Relaxed structures: Cu4Al

Films of Cu4Al were cut with (001), (010) or (100) faces. Each has the bulk's composition, and bare surfaces. Indices refer to the conventional cell of the ordered crystal (P21/m). On the hexagonal axes of the simpler crystal in which Al and Cu aren't told apart, (001) is of the type {11-20}, (010) is of the type {0001} and (100) is of the type {21-30}. The in-plane lattice was held at the bulk's, and all atoms relaxed.

Cu4Al (P21/m), relaxed in r2SCAN:
{"group": "P2_1/m", "cell": {"a": 4.451, "b": 4.183, "c": 6.766, "beta": 108.89}, "sites": [["Al", "2e", 0.2346, 0.25, 0.7979], ["Cu", "2e", 0.0336, 0.25, 0.3984], ["Cu", "2e", 0.1644, 0.75, 0.0005], ["Cu", "2e", 0.3652, 0.75, 0.4018], ["Cu", "2e", 0.4322, 0.25, 0.2013]]}

Cu4Al (P21/m), relaxed in PBEsol:
{"group": "P2_1/m", "cell": {"a": 4.44, "b": 4.169, "c": 6.747, "beta": 108.95}, "sites": [["Al", "2e", 0.2353, 0.25, 0.7981], ["Cu", "2e", 0.0337, 0.25, 0.3983], ["Cu", "2e", 0.1641, 0.75, 0.0004], ["Cu", "2e", 0.3648, 0.75, 0.402], ["Cu", "2e", 0.4319, 0.25, 0.2019]]}

The (001) surface of Cu4Al (P21/m), 12.7 Å film, relaxed in r2SCAN:
20
Lattice="4.1832 0 0 0 4.4509 0 0 0 24.4865" pbc="T T F"
Cu 3.137 1.539 6.565
Cu 1.046 2.929 6.58
Cu 1.046 0.738 7.701
Al 3.137 3.73 7.678
Cu 3.137 1.484 9.058
Cu 1.046 2.97 9.069
Al 1.046 0.758 10.331
Cu 3.137 3.703 10.298
Cu 3.137 1.508 11.6
Cu 1.046 2.993 11.636
Cu 1.046 0.782 12.887
Cu 3.137 3.748 12.851
Al 3.137 1.532 14.156
Cu 1.046 3.037 14.188
Cu 1.046 0.806 15.429
Cu 3.137 3.771 15.418
Cu 3.137 1.552 16.786
Al 1.046 3.011 16.808
Cu 1.046 0.751 17.921
Cu 3.137 3.812 17.907

The (001) surface of Cu4Al (P21/m), 12.7 Å film, relaxed in PBEsol:
20
Lattice="4.1694 0 0 0 4.4398 0 0 0 24.4865" pbc="T T F"
Cu 3.127 1.545 6.578
Cu 1.042 2.932 6.591
Cu 1.042 0.748 7.708
Al 3.127 3.731 7.692
Cu 3.127 1.486 9.069
Cu 1.042 2.966 9.076
Al 1.042 0.756 10.334
Cu 3.127 3.695 10.309
Cu 3.127 1.506 11.602
Cu 1.042 2.984 11.637
Cu 3.127 3.74 12.849
Cu 1.042 0.778 12.884
Al 3.127 1.529 14.152
Cu 1.042 3.029 14.178
Cu 1.042 0.798 15.417
Cu 3.127 3.758 15.41
Cu 3.127 1.536 16.779
Al 1.042 2.993 16.794
Cu 1.042 0.739 17.908
Cu 3.127 3.792 17.896

The (010) surface of Cu4Al (P21/m), 8.3 Å film, relaxed in r2SCAN:
20
Lattice="6.7658 0.0121 0 -1.4497 4.2082 0 0 0 19.261" pbc="T T F"
Al 5.05 1.017 6.42
Cu 2.647 0.156 6.515
Cu 0.71 1.834 6.508
Cu 3.122 2.696 6.524
Cu 5.544 3.531 6.503
Cu 6.514 0.701 8.588
Cu 2.181 1.551 8.578
Cu 4.581 2.386 8.607
Al 0.247 3.228 8.57
Cu 2.678 4.079 8.601
Cu 2.638 0.142 10.66
Al 5.069 0.992 10.691
Cu 0.735 1.835 10.654
Cu 3.136 2.669 10.683
Cu -1.198 3.519 10.673
Cu 2.194 1.525 12.737
Cu 2.669 4.064 12.746
Cu -0.228 0.689 12.758
Cu 4.606 2.386 12.753
Al 0.266 3.204 12.841

The (010) surface of Cu4Al (P21/m), 8.3 Å film, relaxed in PBEsol:
20
Lattice="6.747 0.0092 0 -1.4475 4.1972 0 0 0 19.261" pbc="T T F"
Al 5.039 1.011 6.424
Cu 2.639 0.152 6.521
Cu 0.715 1.827 6.514
Cu 3.111 2.685 6.533
Cu 5.533 3.519 6.508
Cu 6.498 0.695 8.589
Cu 2.177 1.543 8.582
Cu 4.564 2.38 8.606
Al 0.246 3.215 8.575
Cu 2.67 4.067 8.603
Cu 2.63 0.139 10.658
Al 5.053 0.992 10.686
Cu 0.736 1.826 10.655
Cu 3.123 2.664 10.679
Cu -1.199 3.511 10.672
Cu 2.188 1.521 12.728
Cu 4.584 2.379 12.747
Cu 2.66 4.054 12.74
Cu -0.233 0.687 12.753
Al 0.26 3.196 12.837

The (100) surface of Cu4Al (P21/m), 8.4 Å film, relaxed in r2SCAN:
20
Lattice="4.1832 0 0 0 6.7658 0 0 0 20.8369" pbc="T T F"
Cu 1.046 2.2 6.703
Cu 3.137 3.599 6.909
Al 1.046 6.519 7.342
Cu 3.137 1.195 7.591
Cu 1.046 4.175 8.167
Cu 3.137 5.608 8.4
Cu 1.046 1.7 9.067
Al 3.137 3.172 9.301
Cu 1.046 6.052 9.874
Cu 3.137 0.713 10.131
Cu 1.046 3.659 10.706
Cu 3.137 5.086 10.963
Al 1.046 1.2 11.536
Cu 3.137 2.672 11.77
Cu 1.046 5.53 12.437
Cu 3.137 0.197 12.67
Cu 1.046 3.176 13.246
Al 3.137 4.619 13.495
Cu 1.046 0.773 13.928
Cu 3.137 2.171 14.134

The (100) surface of Cu4Al (P21/m), 8.4 Å film, relaxed in PBEsol:
20
Lattice="4.1694 0 0 0 6.747 0 0 0 20.8369" pbc="T T F"
Cu 1.042 2.199 6.712
Cu 3.127 3.591 6.919
Al 1.042 6.499 7.339
Cu 3.127 1.194 7.597
Cu 1.042 4.161 8.175
Cu 3.127 5.592 8.407
Cu 1.042 1.694 9.071
Al 3.127 3.163 9.307
Cu 1.042 6.032 9.872
Cu 3.127 0.707 10.127
Cu 1.042 3.653 10.71
Cu 3.127 5.075 10.965
Al 1.042 1.196 11.53
Cu 3.127 2.666 11.766
Cu 1.042 5.515 12.43
Cu 3.127 0.198 12.662
Cu 1.042 3.165 13.24
Al 3.127 4.608 13.498
Cu 1.042 0.769 13.918
Cu 3.127 2.161 14.125
